Relaxed structures from a DFT study of these cases:
- an O vacancy with added 2 H near the interface of SiO2 on the polar faces of 4H-SiC
- an O vacancy near the interface of SiO2 on the polar faces of 4H-SiC

They can include metastable forms and reference structures, such as a clean host or a free molecule. Learned potentials proposed many of the starting structures, and made any amorphous part.

A periodic cell (C91H10O62Si120, charge +2), relaxed in r2SCAN:
283
Lattice="11.0972 0 0 -0.4268 11.089 0 -0.8096 0.6209 25.9901" pbc="T T T"
C 4.048 4.632 0.5
C 4.92 1.633 0.65
C 3.159 7.624 0.619
C 7.948 1.038 0.735
C 0.962 5.299 0.725
C 6.144 6.86 0.696
C 8.257 9.034 0.68
C 10.839 0.115 0.752
C 1.875 2.381 0.759
C 10.002 3.05 0.778
C 7.022 3.889 0.775
C 9.173 6.068 0.807
C 0.171 8.289 0.797
C 5.295 9.817 0.774
C 2.306 10.558 0.751
Si 3.613 2.897 1.233
Si 2.743 5.852 1.165
Si 6.586 2.175 1.346
Si 5.726 5.128 1.29
Si 7.841 7.324 1.338
Si 4.866 8.085 1.326
Si 1.884 8.818 1.336
Si 7.022 10.322 1.269
Si 1.448 0.66 1.373
Si 0.594 3.577 1.38
Si 8.727 4.318 1.384
Si -0.236 6.585 1.43
Si 9.969 9.502 1.363
Si 4.022 11.041 1.357
Si 9.621 1.365 1.491
C 2.742 5.844 3.126
C 6.585 2.152 3.237
C 3.61 2.899 3.166
C 5.718 5.112 3.195
C 7.866 7.322 3.228
C 4.868 8.073 3.215
C 1.895 8.806 3.23
C 7.023 10.312 3.193
C 4.025 11.036 3.241
C 1.458 0.668 3.259
C 9.592 1.389 3.33
C 0.609 3.609 3.264
C 8.726 4.357 3.262
C -0.231 6.573 3.288
C 9.988 9.523 3.253
Si 5.301 3.388 3.841
Si 2.331 4.127 3.818
Si 7.429 5.596 3.849
Si 4.439 6.342 3.82
Si 1.487 7.073 3.847
Si 6.582 8.572 3.832
Si 6.161 0.43 3.858
Si 3.174 1.179 3.853
Si 0.201 1.895 3.918
Si 8.289 2.634 3.888
Si 10.435 4.845 3.889
Si 9.571 7.806 3.882
Si 3.596 9.307 3.861
Si 0.608 10.026 3.874
Si 8.716 10.752 3.894
C 2.335 4.127 5.74
C 4.447 6.346 5.734
C 6.582 8.568 5.741
C 6.161 0.42 5.761
C 3.176 1.175 5.766
C 0.192 1.898 5.801
C 8.289 2.634 5.777
C 5.305 3.383 5.751
C 10.434 4.852 5.776
C 7.434 5.599 5.751
C 1.485 7.077 5.753
C 9.575 7.811 5.773
C 3.599 9.307 5.766
C 0.612 10.031 5.779
C 8.715 10.758 5.784
Si 1.474 0.67 6.403
Si 9.57 1.397 6.388
Si 6.578 2.141 6.379
Si 3.605 2.895 6.386
Si 0.631 3.631 6.379
Si 8.718 4.364 6.373
Si 5.723 5.114 6.361
Si 2.755 5.847 6.379
Si -0.225 6.582 6.369
Si 7.856 7.331 6.363
Si 4.877 8.071 6.371
Si 1.899 8.802 6.389
Si 10.001 9.535 6.398
Si 7.006 10.281 6.396
Si 4.029 11.029 6.39
C 1.474 0.674 8.308
C 9.569 1.396 8.274
C 6.575 2.133 8.277
C 3.608 2.89 8.302
C 0.637 3.632 8.269
C 8.721 4.363 8.264
C 5.721 5.116 8.259
C 2.753 5.848 8.29
C -0.221 6.589 8.256
C 7.854 7.34 8.252
C 4.88 8.072 8.281
C 1.901 8.806 8.294
C 10.002 9.542 8.296
C 7.006 10.287 8.303
C 4.029 11.027 8.304
Si 9.154 6.121 8.832
Si 7.866 0.924 8.925
Si 4.879 1.657 8.945
Si 1.903 2.407 8.925
Si 10.031 3.114 8.855
Si 6.985 3.863 8.851
Si 4.028 4.615 8.919
Si 1.045 5.353 8.907
Si 6.157 6.837 8.895
Si 3.182 7.572 8.918
Si 0.191 8.308 8.903
Si 8.287 9.054 8.911
Si 5.303 9.792 8.929
Si 2.33 10.53 8.926
Si -0.67 11.273 8.913
C 10.042 3.104 10.727
C 6.976 3.851 10.72
C 9.152 6.127 10.691
C 4.032 4.617 10.845
C 1.044 5.351 10.827
C 6.158 6.836 10.808
C 3.187 7.575 10.838
C 0.187 8.306 10.805
C 8.284 9.057 10.824
C 2.333 10.535 10.841
C -0.67 11.283 10.823
C 7.87 0.931 10.86
C 4.879 1.657 10.906
C 1.902 2.416 10.851
C 5.306 9.794 10.857
Si 8.725 4.363 11.118
Si 1.469 0.683 11.417
Si 5.765 5.099 11.405
Si -0.265 6.569 11.395
Si 7.874 7.307 11.399
Si 1.891 8.804 11.426
Si 10.006 9.55 11.402
Si 9.582 1.436 11.46
Si 6.603 2.168 11.484
Si 3.596 2.911 11.494
Si 0.595 3.634 11.454
Si 2.752 5.852 11.455
Si 4.894 8.068 11.472
Si 7.011 10.292 11.469
Si 4.034 11.008 11.506
C 8.728 4.347 12.849
C 1.475 0.684 13.313
C 5.806 5.092 13.313
C -0.292 6.541 13.303
C 7.894 7.278 13.307
C 1.872 8.804 13.313
C 10.009 9.566 13.282
C 0.557 3.638 13.422
C 2.771 5.865 13.373
C 4.911 8.07 13.429
C 7.018 10.286 13.387
C 9.577 1.461 13.456
C 6.618 2.191 13.48
C 3.577 2.93 13.501
C 4.033 10.992 13.515
Si 7.639 5.453 13.826
Si 3.158 1.163 13.908
Si 8.367 2.901 13.923
Si 10.19 4.812 13.865
Si 4.532 6.319 13.919
Si 1.405 7.076 13.902
Si 9.594 7.816 13.855
Si 0.603 10.035 13.888
Si 0.207 1.899 13.99
Si 5.337 3.439 13.985
Si 2.23 4.209 14.047
Si 6.661 8.521 13.992
Si 8.735 10.784 13.952
Si 6.205 0.437 14.101
Si 3.541 9.206 14.062
C 8.729 4.431 15.18
H 1.236 7.151 15.347
O 9.557 7.947 15.491
O 4.75 6.221 15.561
O 6.997 8.563 15.633
O 0.629 10.198 15.555
O 8.725 10.529 15.596
O 2.892 1.026 15.676
O 0.408 1.687 15.671
O 5.421 3.648 15.681
O 2.004 4.436 15.679
O 3.296 8.969 15.689
Si 8.511 8.998 16.146
Si 1.347 0.507 16.29
H 3.598 1.234 16.343
H 8.721 4.483 16.265
Si 5.147 5.034 16.561
Si 6.372 0.573 16.685
H 5.069 2.526 16.664
H 10.399 1.93 17.094
Si 2.344 5.125 17.11
O 2.331 6.736 17.091
Si 3.009 8.21 17.114
O 7.468 1.644 17.174
O 4.881 1.714 17.275
O 3.857 4.632 17.45
O 5.826 10.343 17.605
O 6.257 5.372 17.667
O 8.796 8.976 17.711
O 4.471 8.042 17.772
O 10.01 1.553 17.895
O 1.193 11.5 17.858
O 2.055 9.103 18.066
Si 8.565 2.1 18.323
O 1.462 4.527 18.318
O 8.602 3.727 18.427
Si 5.521 8.991 18.526
O 8.928 6.444 18.627
Si 8.396 7.956 18.903
O 6.777 8.067 18.91
Si 4.581 2.25 18.955
Si 1.43 10.289 18.973
O 3.04 2.601 19.177
O 5.581 3.437 19.256
Si 5.916 5.037 19.262
Si 8.714 5.029 19.41
Si 1.893 3.67 19.642
O 0.014 9.985 19.649
O 5.055 0.963 19.731
O 8.13 1.379 19.694
H 4.829 5.837 19.81
O 4.848 9.476 19.897
O 7.264 5.199 20.128
O 2.491 10.669 20.145
O 0.589 2.889 20.18
O 9.016 8.518 20.266
O 9.874 4.785 20.488
Si 4.078 10.741 20.513
O 2.449 4.618 20.849
Si 10.042 9.639 20.827
Si 8.641 1.142 21.222
Si -0.485 3.541 21.235
O 9.183 10.933 21.273
O 9.52 2.44 21.634
O 1.05 6.673 21.726
O 4.514 10.862 22.043
O -0.253 8.99 22.063
O 7.32 1.003 22.153
Si 1.653 5.226 22.155
O 0.41 4.184 22.435
Si 0.197 7.604 22.752
Si 5.615 11.569 23.026
O 9.971 6.758 23.185
O 2.524 5.481 23.486
O 5.21 1.563 23.847
O 1.154 7.899 24.024
O 8.823 4.454 24.09
O 4.108 3.695 24.22
O 6.136 10.602 24.185
O 9.751 2.033 24.289
O 5.061 5.989 24.302
O 3.935 8.192 24.257
O 6.677 8.225 24.281
O 2.372 10.115 24.318
O 8.685 10.39 24.314
O -0.014 11.236 24.322
O 2.611 1.582 24.362
Si 9.584 5.865 24.473
Si 3.668 5.168 24.606
Si 4.06 2.204 24.762
Si 5.311 7.508 24.819
Si 2.438 8.561 24.759
Si 7.297 9.669 24.809
Si 1.486 11.317 24.898
Si 9.619 11.631 24.877
Si 8.789 3.117 25.04
O 7.443 2.123 25.322
O -0.096 5.66 25.282
O 8.55 6.763 25.349
H 0.985 3.015 25.653
H 6.244 4.497 25.67
H -0.657 8.861 25.691
H 4.455 10.451 25.67

A periodic cell (C91H10O62Si120, charge +2), relaxed in r2SCAN:
283
Lattice="11.0972 0 0 -0.4268 11.089 0 -0.8096 0.6209 25.9901" pbc="T T T"
C 4.057 4.637 0.498
C 4.935 1.636 0.647
C 3.168 7.632 0.62
C 7.957 1.047 0.74
C 0.97 5.306 0.727
C 6.153 6.868 0.697
C 8.268 9.041 0.686
C 10.848 0.124 0.754
C 1.884 2.389 0.759
C 10.009 3.058 0.78
C 7.03 3.897 0.778
C 9.182 6.077 0.81
C 0.18 8.298 0.799
C 5.304 9.823 0.777
C 2.316 10.568 0.752
Si 3.625 2.902 1.231
Si 2.752 5.859 1.165
Si 5.735 5.136 1.291
Si 7.85 7.332 1.343
Si 4.875 8.092 1.328
Si 1.893 8.827 1.337
Si 7.03 10.33 1.272
Si 1.457 0.669 1.375
Si 6.595 2.183 1.351
Si 0.603 3.585 1.382
Si 8.735 4.327 1.388
Si -0.227 6.594 1.432
Si 9.979 9.511 1.367
Si 4.032 11.048 1.36
Si 9.63 1.374 1.494
C 2.75 5.853 3.127
C 6.593 2.162 3.241
C 3.62 2.907 3.165
C 5.726 5.122 3.197
C 7.874 7.332 3.232
C 4.876 8.083 3.218
C 1.904 8.816 3.232
C 7.032 10.322 3.195
C 4.033 11.045 3.244
C 1.467 0.678 3.261
C 9.6 1.399 3.333
C 0.617 3.619 3.265
C 8.734 4.367 3.265
C -0.223 6.583 3.29
C 9.997 9.533 3.256
Si 5.309 3.398 3.843
Si 2.34 4.136 3.819
Si 4.448 6.353 3.822
Si 1.496 7.084 3.849
Si 6.59 8.582 3.835
Si 6.169 0.44 3.862
Si 3.183 1.188 3.855
Si 0.209 1.906 3.92
Si 8.297 2.644 3.891
Si 10.444 4.856 3.891
Si 7.437 5.607 3.852
Si 9.58 7.817 3.885
Si 3.605 9.317 3.864
Si 0.617 10.037 3.877
Si 8.724 10.762 3.898
C 2.343 4.139 5.741
C 4.454 6.358 5.737
C 6.589 8.581 5.745
C 6.169 0.432 5.764
C 3.184 1.186 5.768
C 0.2 1.91 5.804
C 8.296 2.646 5.78
C 5.313 3.395 5.753
C 10.442 4.864 5.778
C 7.442 5.612 5.754
C 1.493 7.089 5.754
C 9.583 7.823 5.777
C 3.606 9.319 5.769
C 0.619 10.043 5.782
C 8.722 10.77 5.788
Si 1.481 0.682 6.406
Si 9.578 1.41 6.391
Si 6.585 2.153 6.383
Si 3.613 2.907 6.389
Si 0.639 3.643 6.382
Si 8.726 4.377 6.376
Si 5.73 5.126 6.364
Si 2.763 5.859 6.381
Si -0.218 6.595 6.372
Si 7.864 7.344 6.366
Si 4.884 8.083 6.375
Si 1.906 8.814 6.392
Si 10.008 9.547 6.402
Si 7.014 10.293 6.4
Si 4.036 11.041 6.395
C 1.481 0.688 8.311
C 9.576 1.41 8.278
C 6.582 2.145 8.281
C 3.615 2.903 8.302
C 0.644 3.647 8.271
C 8.728 4.377 8.267
C 5.728 5.13 8.261
C 2.76 5.862 8.291
C -0.214 6.604 8.26
C 7.862 7.355 8.255
C 4.887 8.087 8.285
C 1.907 8.82 8.298
C 10.009 9.557 8.302
C 7.013 10.301 8.309
C 4.037 11.04 8.308
Si 9.161 6.135 8.834
Si 7.873 0.938 8.929
Si 1.91 2.421 8.928
Si 10.038 3.128 8.857
Si 6.991 3.876 8.854
Si 4.034 4.629 8.922
Si 1.053 5.368 8.909
Si 6.164 6.851 8.896
Si 3.188 7.587 8.921
Si 0.197 8.324 8.909
Si 8.293 9.069 8.916
Si 5.31 9.807 8.937
Si 2.336 10.545 8.931
Si -0.662 11.288 8.917
Si 4.885 1.671 8.951
C 10.049 3.121 10.731
C 6.981 3.864 10.72
C 9.159 6.142 10.694
C 1.908 2.433 10.849
C 4.037 4.633 10.843
C 1.051 5.368 10.828
C 6.165 6.853 10.807
C 3.192 7.593 10.841
C 0.191 8.324 10.815
C 8.29 9.075 10.835
C 2.338 10.551 10.843
C -0.663 11.3 10.83
C 7.878 0.946 10.868
C 4.884 1.672 10.907
C 5.313 9.811 10.869
Si 8.728 4.377 11.119
Si 1.48 0.703 11.425
Si 5.769 5.115 11.403
Si -0.258 6.584 11.397
Si 7.88 7.32 11.398
Si 1.899 8.823 11.431
Si 10.011 9.57 11.408
Si 9.59 1.455 11.457
Si 6.604 2.181 11.491
Si 3.601 2.926 11.505
Si 0.604 3.65 11.455
Si 2.761 5.867 11.457
Si 4.9 8.082 11.475
Si 7.016 10.31 11.478
Si 4.035 11.026 11.52
C 8.733 4.362 12.85
C 1.483 0.706 13.309
C 5.812 5.109 13.298
C -0.285 6.558 13.305
C 7.902 7.294 13.311
C 1.877 8.821 13.317
C 10.011 9.591 13.309
C 0.563 3.659 13.42
C 2.777 5.884 13.372
C 4.919 8.083 13.434
C 7.025 10.308 13.426
C 9.588 1.488 13.482
C 6.619 2.2 13.477
C 3.58 2.946 13.485
C 4.028 11.007 13.506
Si 7.633 5.463 13.822
Si 9.601 7.829 13.846
Si 8.355 2.923 13.927
Si 10.195 4.825 13.866
Si 4.54 6.325 13.929
Si 1.415 7.092 13.905
Si 0.625 10.067 13.9
Si 8.742 10.822 13.912
Si 3.163 1.187 13.971
Si 0.235 1.922 14
Si 5.337 3.453 13.989
Si 2.244 4.222 14.045
Si 6.664 8.532 13.983
Si 6.172 0.462 14.133
Si 3.548 9.225 14.064
C 8.728 4.453 15.179
H 1.241 7.168 15.349
O 9.58 7.969 15.492
O 5.447 3.653 15.633
O 4.749 6.211 15.566
O 7.017 8.577 15.633
O 0.65 10.241 15.56
O 2.954 1.079 15.669
O 0.444 1.709 15.682
O 1.996 4.458 15.67
O 3.317 8.963 15.69
O 8.747 10.562 15.691
Si 8.503 8.924 16.192
Si 1.486 0.559 16.254
H 8.714 4.508 16.262
H 8.97 11.309 16.416
Si 5.148 4.973 16.531
Si 6.147 0.582 16.726
H 3.912 1.366 16.702
H 10.37 1.808 16.975
Si 2.351 5.126 17.106
O 2.32 6.738 17.101
Si 3.019 8.202 17.112
O 7.214 1.683 17.241
O 9.682 1.273 17.415
O 4.695 1.381 17.39
O 3.855 4.631 17.445
O 6.27 5.337 17.631
O 5.869 10.294 17.587
O 8.802 8.933 17.743
O 4.473 8.021 17.786
O 1.605 0.427 17.851
O 2.065 9.114 18.049
Si 8.454 2.027 18.235
O 1.458 4.515 18.308
O 8.761 3.614 18.379
Si 5.526 8.975 18.529
O 8.907 6.382 18.62
Si 4.541 2.151 18.948
Si 8.391 7.895 18.935
O 6.779 8.042 18.937
Si 1.438 10.299 18.952
O 5.578 3.335 19.104
O 3.015 2.562 19.164
Si 5.915 4.926 19.196
Si 8.738 4.939 19.371
O 8.212 1.289 19.635
Si 1.882 3.639 19.619
O 0.016 9.982 19.627
H 4.857 5.714 19.813
O 5.058 1.004 19.911
O 4.857 9.485 19.89
O 0.562 2.851 20.134
O 7.276 5.019 20.06
O 2.495 10.659 20.138
O 9.059 8.451 20.275
O 9.874 4.746 20.48
Si 4.074 10.717 20.555
O 2.435 4.565 20.843
Si 10.072 9.598 20.819
Si 8.647 1.081 21.198
Si -0.492 3.493 21.22
O 9.188 10.873 21.271
O 9.509 2.39 21.61
O 1.054 6.623 21.729
O -0.202 8.965 22.046
O 7.305 0.939 22.095
O 4.507 10.751 22.096
Si 1.65 5.172 22.153
O 0.406 4.126 22.421
Si 0.224 7.578 22.751
Si 5.613 11.531 23.017
O 9.982 6.758 23.187
O 2.522 5.422 23.485
O 5.211 1.553 23.805
O 1.186 7.876 24.017
O 8.824 4.462 24.093
O 4.168 3.699 24.235
O 6.164 10.627 24.211
O 9.741 2.038 24.287
O 5.057 6.007 24.293
O 3.95 8.218 24.261
O 6.685 8.238 24.281
O 2.361 10.119 24.314
O 8.707 10.388 24.32
O -0.005 11.265 24.319
O 2.63 1.594 24.361
Si 9.588 5.871 24.478
Si 3.681 5.162 24.605
Si 4.088 2.201 24.754
Si 5.319 7.521 24.82
Si 2.449 8.569 24.76
Si 7.315 9.674 24.818
Si 1.494 11.332 24.898
Si 9.627 11.642 24.879
Si 8.787 3.125 25.043
O 7.437 2.139 25.326
O -0.091 5.665 25.285
O 8.556 6.773 25.351
H 0.992 3.022 25.654
H 6.252 4.504 25.673
H -0.649 8.871 25.693
H 4.464 10.457 25.673

A periodic cell (C91H10O62Si120, charge +4), relaxed in HSE06:
283
Lattice="11.0972 0 0 -0.4268 11.089 0 -0.8096 0.6209 25.9901" pbc="T T T"
C 4.061 4.633 0.514
C 3.176 7.621 0.637
C 7.969 1.038 0.742
C 4.928 1.64 0.674
C 0.975 5.297 0.735
C 6.158 6.857 0.711
C 8.267 9.033 0.691
C 10.854 0.11 0.778
C 1.89 2.378 0.775
C 10.018 3.049 0.806
C 7.038 3.886 0.787
C 9.187 6.064 0.818
C 0.184 8.285 0.814
C 5.313 9.816 0.788
C 2.323 10.553 0.768
Si 3.625 2.9 1.249
Si 2.756 5.85 1.178
Si 5.741 5.125 1.297
Si 7.856 7.319 1.345
Si 4.883 8.083 1.336
Si 1.898 8.812 1.346
Si 7.039 10.324 1.283
Si 1.464 0.657 1.384
Si 6.603 2.173 1.354
Si 0.612 3.576 1.395
Si 8.741 4.316 1.4
Si -0.222 6.58 1.443
Si 9.98 9.495 1.374
Si 4.037 11.039 1.366
Si 9.637 1.361 1.509
C 2.757 5.837 3.137
C 6.604 2.146 3.246
C 3.626 2.896 3.177
C 5.736 5.105 3.203
C 7.882 7.314 3.237
C 4.886 8.066 3.226
C 1.912 8.797 3.238
C 7.041 10.306 3.205
C 4.043 11.03 3.248
C 1.475 0.662 3.267
C 9.609 1.384 3.347
C 0.625 3.604 3.277
C 8.742 4.351 3.278
C -0.216 6.564 3.301
C 10.002 9.515 3.263
Si 3.192 1.173 3.846
Si 5.319 3.382 3.837
Si 2.345 4.121 3.821
Si 4.457 6.333 3.819
Si 1.502 7.065 3.848
Si 6.601 8.563 3.83
Si 6.179 0.426 3.856
Si 0.218 1.89 3.918
Si 8.306 2.629 3.891
Si 10.45 4.838 3.893
Si 7.445 5.59 3.85
Si 9.587 7.797 3.881
Si 3.613 9.3 3.855
Si 0.625 10.018 3.866
Si 8.734 10.747 3.896
C 5.324 3.375 5.75
C 2.347 4.116 5.745
C 4.466 6.331 5.736
C 6.604 8.555 5.743
C 6.181 0.417 5.762
C 3.195 1.165 5.756
C 0.211 1.89 5.803
C 8.307 2.628 5.786
C 10.449 4.841 5.785
C 7.452 5.588 5.757
C 1.497 7.064 5.756
C 9.592 7.799 5.775
C 3.617 9.296 5.759
C 0.632 10.02 5.769
C 8.736 10.753 5.789
Si 4.895 8.058 6.346
Si 1.495 0.657 6.374
Si 9.593 1.395 6.379
Si 6.597 2.14 6.369
Si 3.622 2.884 6.36
Si 0.642 3.618 6.377
Si 8.736 4.356 6.37
Si 5.744 5.099 6.355
Si 2.77 5.836 6.363
Si -0.215 6.57 6.365
Si 7.88 7.315 6.356
Si 1.916 8.79 6.365
Si 10.024 9.523 6.374
Si 7.026 10.271 6.371
Si 4.047 11.019 6.363
C 1.498 0.657 8.279
C 9.596 1.397 8.281
C 6.599 2.137 8.286
C 3.626 2.875 8.274
C 0.643 3.615 8.283
C 8.741 4.352 8.275
C 5.747 5.096 8.269
C 2.769 5.834 8.272
C -0.216 6.569 8.268
C 7.883 7.314 8.26
C 4.896 8.056 8.255
C 1.918 8.787 8.274
C 10.03 9.527 8.271
C 7.026 10.273 8.278
C 4.049 11.015 8.281
Si 7.889 0.91 8.876
Si 4.895 1.647 8.897
Si 1.926 2.384 8.883
Si 10.029 3.121 8.877
Si 7.032 3.864 8.867
Si 4.039 4.599 8.88
Si 1.064 5.341 8.884
Si 9.168 6.082 8.86
Si 6.171 6.829 8.863
Si 3.199 7.557 8.883
Si 0.211 8.288 8.875
Si 8.317 9.041 8.856
Si 5.32 9.772 8.877
Si 2.346 10.51 8.878
Si -0.64 11.253 8.869
C 7.896 0.912 10.805
C 1.938 2.382 10.798
C 10.034 3.114 10.805
C 7.038 3.865 10.793
C 4.035 4.596 10.794
C 1.062 5.334 10.801
C 9.16 6.076 10.771
C 6.166 6.833 10.768
C 3.202 7.558 10.805
C 0.211 8.278 10.785
C 8.323 9.046 10.757
C 5.323 9.773 10.811
C 2.345 10.507 10.799
C -0.63 11.252 10.773
C 4.9 1.643 10.87
Si 8.754 4.353 11.345
Si 5.74 5.108 11.347
Si 7.876 7.325 11.337
Si 7.045 10.261 11.343
Si 1.499 0.661 11.369
Si 9.622 1.379 11.383
Si 6.627 2.151 11.379
Si 0.657 3.603 11.384
Si 2.766 5.838 11.41
Si -0.233 6.552 11.379
Si 4.898 8.049 11.431
Si 1.914 8.779 11.393
Si 10.038 9.524 11.352
Si 4.036 10.982 11.397
Si 3.615 2.899 11.451
C 5.723 5.109 13.206
C 7.871 7.363 13.203
C 10.04 9.519 13.233
C 1.514 0.658 13.262
C 9.643 1.359 13.32
C 0.655 3.577 13.296
C 8.651 4.414 13.287
C 2.758 5.859 13.323
C -0.266 6.525 13.311
C 1.894 8.791 13.283
C 7.044 10.273 13.283
C 6.638 2.153 13.435
C 4.903 8.056 13.394
C 3.618 2.917 13.459
C 4.033 10.966 13.477
Si 6.193 0.398 13.621
Si 8.414 2.615 13.844
Si 10.459 4.773 13.807
Si 7.372 5.694 13.802
Si 9.577 7.798 13.826
Si 0.629 10.019 13.847
Si 3.178 1.166 13.888
Si 0.25 1.863 13.922
Si 5.363 3.449 13.948
Si 4.483 6.306 13.895
Si 1.435 7.079 13.888
Si 6.631 8.549 13.928
Si 8.774 10.722 13.877
Si 2.278 4.194 13.996
Si 3.55 9.17 14.053
C 9.203 3.935 14.867
H 7.344 5.76 15.28
H 1.28 7.154 15.334
O 4.666 6.137 15.529
O 9.481 7.917 15.454
O 0.661 10.203 15.503
O 8.736 10.504 15.507
O 2.929 1.04 15.637
O 0.425 1.682 15.59
O 5.571 3.66 15.568
O 1.934 4.46 15.603
H 8.656 4.468 15.636
O 6.945 8.616 15.555
O 3.321 8.917 15.678
Si 8.454 9.003 16.099
Si 1.373 0.518 16.227
H 3.625 1.31 16.322
Si 5.137 4.924 16.496
H 10.267 2.034 16.996
Si 2.335 5.086 17.058
O 2.362 6.699 17.09
Si 3.005 8.188 17.119
O 3.814 4.457 17.334
O 4.627 1.623 17.467
O 7.188 1.713 17.604
O 9.833 1.566 17.714
O 6.165 5.314 17.665
O 8.696 8.971 17.665
O 4.437 8.033 17.849
O 5.734 10.324 17.79
O 1.16 11.51 17.799
Si 5.973 0.791 18.026
O 2.05 9.114 18.045
O 1.449 4.515 18.273
Si 8.548 2.179 18.435
O 8.642 3.793 18.509
O 8.898 6.494 18.712
Si 5.472 8.926 18.664
Si 4.341 2.395 18.934
Si 8.382 8.013 18.931
Si 1.449 10.333 18.928
O 6.758 8.059 19.009
Si 5.798 5.093 19.266
O 2.839 2.549 19.351
O 5.342 3.52 19.388
Si 8.637 5.095 19.503
O 5.226 0.999 19.595
Si 1.755 3.743 19.676
H 4.737 5.967 19.75
O 0.092 10.055 19.707
O 8.256 1.421 19.817
O 4.84 9.461 20.043
O 2.583 10.816 20.01
O 7.146 5.221 20.124
O 0.405 3.047 20.18
O 9.028 8.669 20.23
Si 4.104 10.785 20.538
O 9.714 4.891 20.665
O 2.382 4.685 20.834
Si 10.091 9.707 20.867
Si -0.567 3.666 21.347
Si 8.721 1.193 21.358
O 9.284 11.009 21.371
O 1.051 6.727 21.747
O 9.515 2.52 21.788
O 4.502 11.098 22.022
O -0.249 9.004 22.087
O 7.361 1.032 22.214
Si 1.656 5.29 22.183
O 0.414 4.261 22.488
Si 0.196 7.629 22.793
Si 6.075 0.554 23.086
O 9.979 6.776 23.224
O 2.56 5.532 23.483
O 5.266 1.612 23.938
O 8.854 4.448 24.12
O 1.157 7.914 24.056
O 4.058 3.696 24.221
O 6.121 10.57 24.158
O 9.793 2.035 24.335
O 5.083 5.977 24.327
O 3.947 8.176 24.273
O 6.69 8.22 24.303
O 2.395 10.108 24.333
O 8.677 10.412 24.337
O 2.636 1.56 24.373
O -0.001 11.218 24.352
Si 9.599 5.866 24.503
Si 3.678 5.179 24.619
Si 4.055 2.22 24.797
Si 5.326 7.5 24.836
Si 2.456 8.558 24.781
Si 7.297 9.67 24.819
Si 1.502 11.304 24.916
Si 9.637 11.627 24.909
Si 8.822 3.114 25.073
O -0.085 5.665 25.313
O 7.49 2.103 25.355
O 8.559 6.748 25.378
H 1.001 3.011 25.67
H 6.266 4.498 25.682
H -0.644 8.855 25.709
H 4.475 10.446 25.685
